Relaxed structures from a DFT study of Cr on Al's site in YAl3N4 (Cm)

They can include metastable forms and reference structures, such as a clean host or a free molecule. Learned potentials proposed many of the starting structures, and made any amorphous part.

A periodic cell (Al26CrN36Y9, atomic moments summing to 2.5 μB), relaxed in r2SCAN:
72
Lattice="0 -9.8123 0 9.1326 0 5.0285 -8.6343 -4.9061 5.0669" pbc="T T T"
Y -0.013 -9.815 0.013
N 0.057 -8.15 1.321
N 0.057 -1.667 1.323
N 0.146 -4.908 1.402
Al 1.799 -8.212 2.031
Al 1.799 -1.602 2.032
Al 1.858 -4.907 2.114
Al -1.356 -8.163 2.487
Al -1.348 -4.907 2.485
Al -1.357 -1.651 2.488
N -1.216 -9.813 3.441
N 4.737 -4.908 3.417
N 4.819 -8.029 3.543
N -1.243 -6.541 3.487
N -1.245 -3.275 3.488
N 4.82 -1.787 3.545
N 7.07 -9.812 3.915
N 1.271 -8.18 3.914
N 1.27 -1.632 3.914
N -4.617 -9.811 3.979
N -4.669 -6.521 3.958
N 1.293 -4.906 3.98
N -4.671 -3.288 3.958
Al 0.397 -9.812 4.449
Al -5.512 -11.446 4.478
Al -5.511 -8.176 4.478
Al 0.398 -6.551 4.467
Al -5.615 -4.906 4.472
Al 6.348 -4.906 4.461
Al 0.397 -3.263 4.467
Al 6.372 -8.047 4.601
Al 6.372 -1.766 4.602
Y 3.212 -8.194 4.99
Y 3.241 -4.908 5.037
Y 3.211 -1.619 4.99
Y -8.572 -11.413 5.075
Y -2.685 -9.814 5.06
Y -8.57 -8.215 5.075
Y -2.76 -6.516 5.081
Y -2.763 -3.3 5.082
N -6.121 -4.907 6.327
N -2.547 -11.463 6.397
N 3.369 -9.813 6.373
N -2.547 -8.165 6.398
N 3.368 -6.565 6.356
N -2.362 -4.908 6.408
N 3.367 -3.248 6.356
N -5.822 -11.456 6.526
N 0.114 -9.812 6.5
N -5.822 -8.171 6.526
N 6.029 -8.164 6.549
N 0.161 -6.579 6.504
N 6.021 -4.905 6.502
N 0.162 -3.235 6.505
N 6.029 -1.648 6.55
Al -0.836 -11.445 7.138
Al 5.054 -9.812 7.138
Al -0.837 -8.18 7.14
Al 5.047 -6.535 7.137
Al -0.649 -4.907 7.096
Al 5.045 -3.274 7.138
Al -4.036 -11.429 7.504
Al 1.893 -9.812 7.473
Al -4.037 -8.198 7.505
Al 1.902 -6.572 7.472
Al 1.901 -3.242 7.474
Cr -3.37 -4.908 7.956
N 1.913 -4.908 8.403
N 2.025 -11.435 8.47
N 2.027 -8.189 8.47
N -1.354 -11.41 9.027
N -1.353 -8.215 9.029

A periodic cell (Al26CrN36Y9, charge +2, atomic moments summing to 0.9 μB), relaxed in r2SCAN:
72
Lattice="0 -9.8123 0 9.1326 0 5.0285 -8.6343 -4.9061 5.0669" pbc="T T T"
N 0.148 -4.91 1.33
N 0.184 -8.178 1.35
N 0.181 -1.642 1.35
Al 1.851 -8.123 2.13
Al 1.838 -4.91 2.091
Al 1.848 -1.694 2.129
Al -1.329 -4.91 2.442
Al -1.313 -8.184 2.45
Al -1.314 -1.635 2.452
N 4.731 -8.245 3.349
N 4.735 -1.57 3.348
N -1.181 -9.816 3.422
N -1.214 -6.551 3.439
N 4.702 -4.909 3.425
N -1.216 -3.27 3.44
N -4.619 -9.814 3.962
N 1.317 -8.17 3.984
N -4.612 -6.55 3.956
N 1.274 -4.908 3.954
N -4.617 -3.268 3.953
N 1.315 -1.647 3.983
Al -5.491 -4.91 4.385
Al -5.517 -11.444 4.466
Al 0.42 -9.815 4.48
Al -5.516 -8.186 4.466
Al 6.381 -8.192 4.492
Al 0.404 -6.543 4.474
Al 6.314 -4.91 4.463
Al 0.401 -3.276 4.476
Al 6.381 -1.626 4.492
Y -2.675 -9.813 5.023
Y -2.699 -6.538 5.042
Y 3.193 -4.916 5.046
Y -2.704 -3.277 5.04
Y 3.253 -1.637 5.049
Y 3.255 -8.181 5.052
Y -8.594 -4.911 5.077
N -2.573 -11.462 6.376
N 3.346 -9.818 6.38
N -2.573 -8.166 6.376
N 3.365 -6.556 6.383
N 3.361 -3.268 6.379
N -5.809 -11.445 6.531
N 0.088 -9.815 6.514
N -5.81 -8.185 6.532
N 6.025 -8.187 6.47
N 0.085 -6.533 6.513
N -2.61 -4.907 6.502
N 6.031 -4.909 6.49
N 0.086 -3.285 6.513
N 6.026 -1.634 6.471
N -5.719 -4.909 6.583
Al -0.867 -11.452 7.133
Al 5.062 -9.817 7.127
Al -0.867 -8.178 7.134
Al 5.08 -6.543 7.111
Al 5.076 -3.276 7.108
Al -0.795 -4.909 7.183
Al -4.06 -11.409 7.453
Al 1.86 -9.816 7.489
Al -4.06 -8.221 7.452
Al 1.879 -6.56 7.488
Cr -4.053 -4.907 7.506
Al 1.879 -3.26 7.489
N 2 -11.449 8.478
N 2.001 -8.184 8.478
N 2.005 -4.911 8.466
N -1.45 -11.463 9.001
N -1.45 -8.167 9.001
N -1.394 -4.908 9.025
Y 0.5 -11.454 10.084
Y 0.501 -8.177 10.083

A periodic cell (Al26CrN36Y9, charge +3), relaxed in r2SCAN:
72
Lattice="0 -9.8123 0 9.1326 0 5.0285 -8.6343 -4.9061 5.0669" pbc="T T T"
Y 0.033 -9.813 0.039
N 0.161 -1.638 1.349
N 0.16 -8.178 1.35
N 0.149 -4.91 1.36
Al 1.864 -8.163 2.081
Al 1.874 -4.908 2.057
Al 1.864 -1.652 2.081
Al -1.343 -8.193 2.435
Al -1.37 -4.908 2.412
Al -1.342 -1.622 2.434
Al 4.513 -9.811 2.504
N -1.215 -9.814 3.421
N 4.742 -8.187 3.407
N -1.257 -6.549 3.421
N 4.714 -4.907 3.415
N -1.256 -3.268 3.419
N 4.742 -1.623 3.405
N -4.637 -9.814 3.941
N 1.285 -4.909 3.931
N 1.28 -8.167 3.96
N -4.604 -6.545 3.976
N -4.606 -3.271 3.974
N 1.279 -1.647 3.959
Al 0.4 -6.53 4.304
Al 0.401 -3.287 4.303
Al -5.505 -11.44 4.482
Al 0.389 -9.814 4.46
Al -5.505 -8.188 4.484
Al 6.3 -8.091 4.479
Al -5.485 -4.908 4.508
Al 6.307 -4.907 4.475
Al 6.299 -1.721 4.478
Y -2.716 -9.81 5.015
Y 3.215 -8.17 5.042
Y 3.21 -4.911 5.034
Y 3.215 -1.649 5.041
Y -8.612 -11.444 5.074
Y -8.614 -8.187 5.075
Y -2.687 -6.52 5.066
Y -2.689 -3.285 5.061
N -2.565 -11.458 6.369
N 3.347 -9.816 6.359
N -2.567 -8.163 6.369
N 3.364 -6.537 6.39
N 3.362 -3.282 6.388
N -5.808 -11.451 6.516
N 0.094 -9.81 6.522
N -5.808 -8.178 6.518
N 6.035 -8.187 6.454
N -5.775 -4.907 6.531
N 6.02 -4.907 6.485
N 6.035 -1.627 6.454
N -0.011 -6.42 6.613
N -2.415 -4.901 6.555
N -0.003 -3.391 6.607
Al 5.05 -9.814 7.101
Al 5.079 -6.537 7.122
Al 5.077 -3.279 7.121
Al -0.911 -11.386 7.18
Al -0.913 -8.236 7.182
Cr -0.84 -4.903 7.196
Al -4.054 -11.434 7.484
Al 1.889 -9.814 7.491
Al -4.056 -8.191 7.485
Al 1.999 -6.531 7.594
Al 1.997 -3.286 7.592
N 2.005 -11.449 8.479
N 2.005 -8.18 8.482
N 2.029 -4.909 8.542
N -1.371 -4.908 8.899
N -1.423 -11.431 9.02
N -1.424 -8.194 9.021

A periodic cell (Al26CrN36Y9, charge +1, atomic moments summing to 1.8 μB), relaxed in r2SCAN:
72
Lattice="0 -9.8123 0 9.1326 0 5.0285 -8.6343 -4.9061 5.0669" pbc="T T T"
Y 0.004 -0.002 0.008
N 0.159 -8.176 1.337
N 0.146 -4.908 1.342
N 0.159 -1.641 1.337
Al 1.866 -8.171 2.072
Al 1.858 -4.906 2.067
Al 1.866 -1.642 2.071
Al -1.333 -8.181 2.437
Al -1.347 -4.908 2.431
Al -1.333 -1.634 2.438
N -1.209 -9.814 3.419
N 4.714 -8.17 3.412
N -1.23 -6.546 3.431
N 4.716 -4.906 3.41
N -1.231 -3.271 3.431
N 4.713 -1.64 3.413
N -4.632 -9.812 3.949
N 1.29 -8.173 3.944
N 1.286 -4.906 3.938
N 1.288 -1.64 3.942
N -4.625 -6.537 3.961
N -4.628 -3.276 3.96
Al 0.402 -9.813 4.446
Al 6.316 -8.149 4.446
Al 0.403 -6.541 4.411
Al 6.323 -4.906 4.448
Al 0.401 -3.274 4.411
Al 6.316 -1.664 4.446
Al -5.516 -11.445 4.471
Al -5.515 -8.18 4.472
Al -5.521 -4.907 4.473
Y -2.705 -9.809 5.024
Y 3.217 -8.169 5.035
Y 3.219 -4.91 5.025
Y -2.708 -3.278 5.049
Y 3.214 -1.648 5.034
Y -8.62 -11.441 5.058
Y -2.705 -6.526 5.051
N -2.566 -11.453 6.372
N 3.358 -9.815 6.367
N -2.566 -8.166 6.372
N 3.365 -6.538 6.378
N 3.364 -3.279 6.377
N -5.812 -11.445 6.509
N 0.105 -9.812 6.497
N -5.812 -8.181 6.51
N 6.034 -8.181 6.473
N 0.102 -6.542 6.514
N -5.778 -4.907 6.516
N -2.471 -4.902 6.472
N 6.029 -4.907 6.483
N 0.103 -3.269 6.512
N 6.034 -1.634 6.473
Al -0.875 -11.421 7.138
Al 5.063 -9.814 7.108
Al -0.874 -8.2 7.138
Al 5.073 -6.54 7.115
Cr -0.797 -4.904 7.142
Al 5.072 -3.275 7.114
Al -4.051 -11.44 7.488
Al 1.884 -9.812 7.484
Al -4.051 -8.183 7.488
Al 1.911 -6.547 7.505
Al -4.051 -4.905 7.545
Al 1.911 -3.267 7.506
N 2.005 -11.447 8.47
N 2.006 -8.179 8.47
N 1.986 -4.907 8.477
N -1.421 -11.443 8.996
N -1.422 -8.182 8.996
N -1.425 -4.906 8.986
Y 0.512 -8.187 10.086

A periodic cell (Al26CrN36Y9, charge -3, atomic moments summing to 3.3 μB), relaxed in r2SCAN:
72
Lattice="0 -9.8123 0 9.1326 0 5.0285 -8.6343 -4.9061 5.0669" pbc="T T T"
N 0.134 -8.181 1.281
N 0.16 -4.848 1.284
N 0.142 -1.593 1.294
Al 1.838 -8.211 2.021
Al 1.851 -4.87 2.047
Al 1.836 -1.605 2.033
Al -1.342 -8.167 2.394
Al -1.317 -4.874 2.4
Al -1.314 -1.618 2.423
N -1.189 -6.513 3.327
N -1.214 -9.788 3.426
N -1.177 -3.258 3.409
N 4.621 -8.155 3.493
N 4.659 -4.941 3.46
N 4.661 -1.676 3.47
N 1.306 -8.211 3.844
N 1.317 -4.889 3.901
N 1.287 -1.6 3.881
N -4.515 -13.048 4.024
N -4.597 -9.812 3.981
N 7.201 -6.557 3.967
N -4.561 -6.54 4.036
N 7.12 -3.341 3.966
N 7.001 -9.777 4.19
Al 0.422 -6.568 4.332
Al 0.404 -9.795 4.424
Al 0.432 -3.239 4.446
Al -5.472 -11.452 4.491
Al -5.481 -8.168 4.495
Al 6.251 -8.157 4.521
Al -5.436 -4.879 4.527
Al 6.29 -4.943 4.478
Al 6.292 -1.65 4.483
Y 3.161 -11.44 5.047
Y -2.681 -9.857 5.065
Y 3.116 -8.124 5.112
Y -2.57 -6.573 5.079
Y 3.189 -4.9 5.103
Y -2.568 -3.328 5.137
N 0.19 -6.799 6.186
N 0.256 -12.887 6.391
N 3.376 -9.807 6.382
N -2.597 -8.235 6.421
N -2.704 -4.972 6.416
N 3.422 -3.238 6.4
N -2.57 -11.47 6.457
N -5.825 -11.442 6.497
N 0.116 -9.815 6.525
N -5.804 -8.165 6.52
N 3.328 -6.505 6.477
N -5.813 -4.902 6.531
N 6.016 -4.904 6.516
N 5.982 -8.137 6.559
N 6.031 -1.644 6.559
Al -0.821 -11.462 7.139
Al 5.077 -9.805 7.133
Al -0.852 -8.156 7.129
Al 5.041 -6.523 7.196
Al 5.102 -3.253 7.174
Cr -0.805 -5.316 7.337
Al -4.085 -11.467 7.529
Al 1.902 -9.816 7.51
Al -4.061 -8.195 7.535
Al 1.898 -3.233 7.475
Al 1.714 -6.505 7.562
Al -4.088 -4.916 7.564
N 2.055 -11.433 8.491
N 2.076 -8.224 8.485
N 2.153 -4.795 8.497
Y 0.464 -4.9 9.924
Y 0.472 -8.105 9.972
Y 0.527 -11.424 10.075

A periodic cell (Al26CrN36Y9, charge -2, atomic moments summing to 3.8 μB), relaxed in r2SCAN:
72
Lattice="0 -9.8123 0 9.1326 0 5.0285 -8.6343 -4.9061 5.0669" pbc="T T T"
N 0.129 -8.206 1.284
N 0.171 -4.906 1.316
N 0.128 -1.607 1.283
Al 1.828 -8.201 2.045
Al 1.827 -1.611 2.044
Al 1.865 -4.905 2.075
Al -1.329 -8.18 2.431
Al -1.307 -4.906 2.438
Al -1.329 -1.63 2.431
Al 4.503 -9.813 2.493
N -1.215 -9.812 3.432
N -1.173 -6.538 3.396
N 4.702 -4.908 3.432
N -1.175 -3.271 3.395
N 4.641 -8.151 3.48
N 4.642 -1.664 3.48
N 1.284 -8.2 3.883
N 1.323 -4.905 3.934
N 1.284 -1.611 3.883
N -4.624 -9.812 3.984
N -4.578 -6.551 4.004
N -4.574 -3.263 4.007
N 7.038 -9.811 4.149
Al 0.4 -9.812 4.436
Al 0.423 -6.558 4.45
Al 0.422 -3.254 4.45
Al -5.492 -11.459 4.493
Al -5.493 -8.166 4.493
Al 6.268 -8.172 4.497
Al -5.464 -4.907 4.514
Al 6.324 -4.908 4.452
Al 6.269 -1.639 4.496
Y 3.143 -11.462 5.073
Y -2.696 -9.816 5.063
Y 3.143 -8.167 5.074
Y -2.619 -6.521 5.096
Y 3.23 -4.909 5.063
Y -2.613 -3.296 5.099
N 0.257 -12.869 6.387
N -2.571 -11.44 6.426
N 3.364 -9.814 6.396
N -2.571 -8.19 6.424
N 0.265 -6.765 6.384
N 3.407 -6.537 6.405
N -2.774 -4.91 6.4
N 3.406 -3.279 6.406
N -5.821 -11.453 6.517
N 0.116 -9.813 6.515
N -5.819 -8.172 6.517
N -5.854 -4.906 6.527
N 6.05 -4.906 6.504
N 6.015 -8.161 6.556
N 6.016 -1.652 6.554
Al -0.834 -11.453 7.121
Al 5.07 -9.813 7.139
Al -0.834 -8.173 7.121
Al 5.091 -6.54 7.165
Cr -0.836 -4.926 7.155
Al 5.091 -3.272 7.167
Al -4.06 -11.459 7.52
Al 1.883 -9.814 7.509
Al -4.058 -8.169 7.52
Al 1.882 -6.545 7.472
Al 1.88 -3.27 7.473
N 2.032 -11.45 8.495
N 2.031 -8.178 8.495
N 2.088 -4.907 8.468
N -1.435 -11.451 9.015
N -1.437 -8.174 9.015
Y 0.444 -4.906 9.96
Y 0.503 -11.454 10.074
Y 0.502 -8.171 10.073

A periodic cell (Al26CrN36Y9, atomic moments summing to 2.6 μB), relaxed in r2SCAN:
72
Lattice="0 -9.8123 0 9.1326 0 5.0285 -8.6343 -4.9061 5.0669" pbc="T T T"
N 0.15 -8.178 1.327
N 0.152 -4.906 1.325
N 0.149 -1.636 1.327
Al 1.861 -8.182 2.062
Al 1.86 -4.906 2.063
Al 1.86 -1.631 2.062
Al -1.333 -8.173 2.443
Al -1.332 -4.907 2.429
Al -1.333 -1.64 2.444
N -1.212 -9.813 3.421
N 4.683 -8.158 3.433
N -1.213 -6.538 3.427
N 4.721 -4.906 3.402
N -1.216 -3.277 3.428
N 4.682 -1.652 3.434
N 1.293 -8.185 3.915
N 1.305 -4.906 3.925
N 1.29 -1.628 3.915
N -4.63 -9.812 3.958
N 7.115 -9.81 4.027
N -4.62 -6.529 3.972
N -4.621 -3.283 3.973
Al 0.405 -9.812 4.432
Al 0.416 -6.547 4.43
Al 6.333 -4.906 4.432
Al 0.414 -3.268 4.43
Al -5.509 -11.451 4.472
Al -5.509 -8.173 4.472
Al 6.291 -8.16 4.473
Al -5.533 -4.907 4.476
Al 6.29 -1.65 4.473
Y -2.701 -9.812 5.035
Y 9.094 -9.813 5.019
Y 3.192 -8.17 5.045
Y 3.231 -4.909 5.023
Y 3.189 -1.648 5.045
Y -2.685 -6.519 5.064
Y -2.686 -3.293 5.066
N -2.563 -11.458 6.38
N 3.367 -9.815 6.373
N -2.564 -8.166 6.379
N 0.169 -6.607 6.425
N 3.379 -6.531 6.383
N 3.379 -3.287 6.384
N 0.168 -3.207 6.427
N -5.815 -11.447 6.501
N 0.117 -9.813 6.491
N -5.814 -8.177 6.501
N 6.027 -8.166 6.511
N -5.796 -4.907 6.514
N -2.529 -4.907 6.483
N 6.04 -4.906 6.481
N 6.028 -1.647 6.511
Al -0.851 -11.44 7.115
Al 5.07 -9.813 7.118
Al -0.851 -8.184 7.115
Al 5.077 -6.535 7.127
Al 5.077 -3.277 7.127
Cr -0.782 -4.906 7.176
Al -4.052 -11.447 7.492
Al 1.889 -9.813 7.486
Al -4.052 -8.176 7.492
Al 1.889 -6.548 7.472
Al -4.054 -4.905 7.548
Al 1.889 -3.266 7.474
N 2.012 -11.451 8.467
N 2.012 -8.175 8.465
N 1.965 -4.908 8.464
N -1.42 -11.454 8.991
N -1.421 -8.168 8.99
Y 0.512 -11.45 10.077
Y 0.511 -8.175 10.075

A periodic cell (Al26CrN36Y9, charge +2, atomic moments summing to 0.9 μB), relaxed in r2SCAN:
72
Lattice="0 -9.8123 0 9.1326 0 5.0285 -8.6343 -4.9061 5.0669" pbc="T T T"
Y 0.008 -9.818 0.021
N 0.156 -8.179 1.346
N 0.154 -1.64 1.345
N 0.144 -4.909 1.359
Al 1.859 -8.168 2.083
Al 1.861 -4.908 2.072
Al 1.856 -1.648 2.082
Al -1.339 -8.185 2.443
Al -1.362 -4.909 2.431
Al -1.339 -1.632 2.444
N -1.214 -9.815 3.424
N 4.728 -8.181 3.409
N -1.246 -6.549 3.433
N 4.711 -4.907 3.419
N -1.246 -3.272 3.434
N 4.727 -1.63 3.408
N -4.638 -9.814 3.948
N 1.279 -4.908 3.943
N 1.281 -8.169 3.959
N -4.62 -6.54 3.973
N -4.623 -3.276 3.971
N 1.279 -1.647 3.958
Al 0.394 -6.534 4.382
Al 0.393 -3.284 4.386
Al -5.517 -11.445 4.476
Al 0.394 -9.815 4.458
Al -5.517 -8.183 4.478
Al 6.303 -8.114 4.465
Al -5.514 -4.909 4.492
Al 6.312 -4.908 4.464
Al 6.303 -1.699 4.463
Y -2.713 -9.81 5.026
Y 3.216 -8.168 5.04
Y 3.209 -4.912 5.036
Y 3.213 -1.651 5.04
Y -8.619 -11.44 5.07
Y -8.62 -8.191 5.068
Y -2.7 -6.53 5.062
Y -2.705 -3.274 5.058
N -2.566 -11.452 6.377
N 3.35 -9.816 6.365
N -2.569 -8.167 6.376
N 3.356 -6.54 6.39
N 3.355 -3.28 6.388
N -5.816 -11.45 6.517
N 0.099 -9.81 6.512
N -5.816 -8.179 6.517
N 6.033 -8.186 6.463
N -5.781 -4.909 6.53
N -2.448 -4.901 6.52
N 6.02 -4.908 6.487
N 6.034 -1.631 6.463
N 0.058 -6.475 6.557
N 0.062 -3.339 6.552
Al 5.054 -9.815 7.108
Al 5.069 -6.538 7.123
Al 5.068 -3.278 7.122
Al -0.89 -11.407 7.16
Al -0.894 -8.216 7.162
Cr -0.829 -4.908 7.174
Al -4.057 -11.435 7.488
Al 1.884 -9.815 7.491
Al -4.059 -8.19 7.489
Al 1.935 -6.537 7.549
Al 1.931 -3.279 7.544
Al -4.097 -4.905 7.552
N 1.999 -11.449 8.477
N 2 -8.181 8.477
N 1.997 -4.907 8.517
N -1.408 -4.907 8.922
N -1.424 -11.437 9.008
N -1.427 -8.19 9.009

A periodic cell (Al26CrN36Y9, charge -1, atomic moments summing to 3.3 μB), relaxed in r2SCAN:
72
Lattice="0 -9.8123 0 9.1326 0 5.0285 -8.6343 -4.9061 5.0669" pbc="T T T"
N 0.138 -8.155 1.331
N 0.151 -4.882 1.335
N 0.133 -1.618 1.33
Al 1.85 -8.17 2.064
Al 1.853 -4.887 2.084
Al 1.844 -1.61 2.067
Al -1.339 -8.152 2.455
Al -1.324 -4.886 2.457
Al -1.338 -1.622 2.462
N -1.213 -9.79 3.439
N -1.203 -6.518 3.431
N 4.702 -4.897 3.436
N -1.208 -3.255 3.446
N 4.666 -8.149 3.455
N 4.662 -1.649 3.469
N 1.296 -8.18 3.905
N 1.3 -4.887 3.945
N 1.291 -1.598 3.907
N -4.631 -9.798 3.982
N -4.633 -6.515 3.992
N -4.619 -3.27 4.003
N 7.082 -9.785 4.126
Al 0.405 -9.793 4.449
Al 0.419 -6.544 4.446
Al -5.509 -11.441 4.495
Al -5.513 -8.161 4.492
Al 6.281 -8.146 4.496
Al -5.544 -4.893 4.484
Al 6.322 -4.891 4.456
Al 0.414 -3.23 4.468
Al 6.281 -1.626 4.494
Y 9.077 -9.79 5.02
Y 3.166 -11.448 5.069
Y -2.702 -9.819 5.059
Y 3.174 -8.161 5.06
Y -2.684 -6.537 5.083
Y 3.215 -4.887 5.057
Y -2.673 -3.303 5.107
N 0.221 -12.893 6.413
N -2.571 -11.451 6.415
N 3.36 -9.801 6.394
N -2.579 -8.187 6.41
N 0.205 -6.702 6.388
N 3.383 -6.521 6.399
N 3.385 -3.268 6.411
N -5.82 -11.43 6.521
N 0.109 -9.796 6.513
N -5.821 -8.161 6.52
N -5.833 -4.893 6.514
N -2.626 -4.937 6.454
N 6.04 -4.888 6.509
N 6.011 -8.14 6.551
N 6.018 -1.635 6.552
Al -0.838 -11.438 7.122
Al 5.063 -9.795 7.14
Al -0.852 -8.171 7.121
Al 5.072 -6.516 7.154
Cr -0.806 -4.987 7.221
Al 5.075 -3.261 7.159
Al -4.059 -11.438 7.519
Al 1.875 -9.802 7.503
Al -4.06 -8.166 7.519
Al 1.871 -6.557 7.464
Al 1.859 -3.234 7.466
Al -4.081 -4.905 7.558
N 1.946 -4.899 8.446
N 2.015 -11.432 8.497
N 2.011 -8.168 8.49
N -1.435 -11.433 9.012
N -1.437 -8.157 9.012
Y 0.498 -11.428 10.086
Y 0.497 -8.156 10.082

A periodic cell (Al53CrN72Y18, charge +3), relaxed in r2SCAN:
144
Lattice="-6.4205 -3.2708 -10.0826 -5.9223 -11.4476 0.0128 -11.8446 6.5415 0.0256" pbc="T T T"
Y -12.326 -4.904 -10.064
Y -18.231 -9.776 -10.026
Y -18.232 -6.574 -10.03
N -12.182 -13.075 -8.734
N -12.185 -9.797 -8.732
N -12.186 -6.554 -8.728
N -18.11 -4.936 -8.721
N -12.188 -3.265 -8.722
N -18.104 -1.647 -8.715
N -12.19 0.028 -8.735
N -18.1 1.643 -8.721
N -21.32 -8.175 -8.587
N -9.514 -8.174 -8.623
N -21.356 -4.9 -8.586
N -9.521 -4.9 -8.625
N -15.443 -3.303 -8.591
N -9.523 -1.604 -8.612
N -15.432 -0.007 -8.596
N -15.553 -9.683 -8.468
N -17.96 -8.175 -8.54
N -15.55 -6.668 -8.467
Al -10.467 -9.799 -7.993
Al -22.331 -6.522 -7.966
Al -10.463 -6.542 -7.995
Al -10.481 -3.275 -7.985
Al -16.409 -1.638 -7.967
Al -16.41 1.62 -7.978
Cr -16.375 -8.175 -7.902
Al -16.451 -4.849 -7.918
Al -10.528 -0.056 -7.938
Al -19.609 -4.893 -7.617
Al -7.746 -4.901 -7.642
Al -13.669 -3.27 -7.614
Al -19.59 -1.633 -7.61
Al -7.74 -1.634 -7.635
Al -13.688 -0.013 -7.629
Al -13.508 -9.796 -7.488
Al -19.673 -8.176 -7.544
Al -13.516 -6.556 -7.491
N -7.627 -6.537 -6.657
N -7.624 -3.265 -6.658
N -13.542 -11.452 -6.621
N -13.517 -8.175 -6.553
N -19.429 -6.555 -6.629
N -13.547 -4.901 -6.618
N -19.467 -3.278 -6.622
N -13.544 -1.629 -6.633
N -13.508 1.65 -6.642
N -16.92 -8.174 -6.195
N -11.069 -9.814 -6.123
N -11.065 -6.538 -6.121
N -16.968 -4.884 -6.08
N -11.043 -3.269 -6.113
N -16.97 -1.634 -6.106
N -5.114 -1.636 -6.139
N -11.048 -0.019 -6.1
N -16.963 1.636 -6.116
Al -11.922 -11.465 -5.583
Al -11.923 -4.891 -5.589
Al -6.008 -3.271 -5.637
Al -17.866 -3.244 -5.574
Al -11.943 -1.657 -5.585
Al -17.856 0.001 -5.609
Al -11.954 1.552 -5.561
Al -11.898 -8.176 -5.538
Al -17.876 -6.453 -5.547
Y -9.127 -9.811 -5.039
Y -15.017 -8.176 -4.965
Y -20.963 -6.539 -5.008
Y -9.119 -6.537 -5.046
Y -15.026 -4.892 -4.987
Y -9.108 -3.269 -5.038
Y -15.048 -1.636 -5.016
Y -9.107 -0.018 -5.013
Y -15.047 1.635 -5.022
N -8.979 -11.446 -3.692
N -8.992 -8.169 -3.686
N -8.99 -4.908 -3.676
N -8.978 -1.65 -3.664
N -14.897 0.009 -3.677
N -8.973 1.625 -3.676
N -14.897 3.272 -3.683
N -18.139 -6.541 -3.574
N -14.889 -6.539 -3.646
N -6.307 -6.543 -3.589
N -12.248 -4.901 -3.57
N -14.896 -3.259 -3.648
N -6.305 -3.273 -3.594
N -12.236 -1.633 -3.565
N -6.311 -0.009 -3.576
N -12.212 1.645 -3.589
N -12.244 -8.183 -3.549
N -18.158 -3.262 -3.548
Al -7.272 -8.173 -2.972
Al -7.247 -4.908 -3.004
Al -7.256 -1.643 -2.959
Al -13.182 -6.539 -2.914
Al -19.125 -4.887 -2.921
Al -13.193 -3.258 -2.922
Al -13.2 -0.003 -2.934
Al -7.268 1.615 -2.929
Al -13.197 3.273 -2.938
Al -10.486 -8.197 -2.594
Al -10.514 -4.903 -2.629
Al -16.39 -3.262 -2.557
Al -4.536 -3.27 -2.595
Al -10.489 -1.617 -2.596
Al -16.378 0.001 -2.565
Al -4.538 -0.004 -2.59
Al -10.449 1.636 -2.559
Al -16.379 -6.538 -2.547
N -10.353 -9.812 -1.595
N -10.392 -6.538 -1.609
N -16.252 -4.902 -1.574
N -4.421 -4.904 -1.609
N -10.386 -3.272 -1.605
N -16.259 -1.633 -1.57
N -4.425 -1.636 -1.609
N -10.346 -0.003 -1.591
N -10.329 3.275 -1.587
N -7.858 -8.157 -1.087
N -7.844 -4.905 -1.122
N -7.844 -1.655 -1.073
N -13.761 0.004 -1.074
N -1.927 0.013 -1.098
N -7.845 1.618 -1.067
N -13.756 3.277 -1.08
N -13.721 -6.54 -1.035
N -13.722 -3.27 -1.039
Al -8.724 -6.527 -0.773
Al -8.72 -3.282 -0.766
Al -8.742 -9.807 -0.573
Al -14.646 -4.903 -0.56
Al -2.807 -1.633 -0.587
Al -8.738 -0.012 -0.559
Al -14.647 1.642 -0.562
Al -8.72 3.265 -0.552
Al -14.644 -1.629 -0.549
Y -5.923 -11.441 0.001
Y -5.92 -8.169 0.006
Y -5.918 -4.904 -0.005
Y -11.843 -0.003 0.017
Y -5.917 1.633 0.008
Y -11.834 3.268 0.024
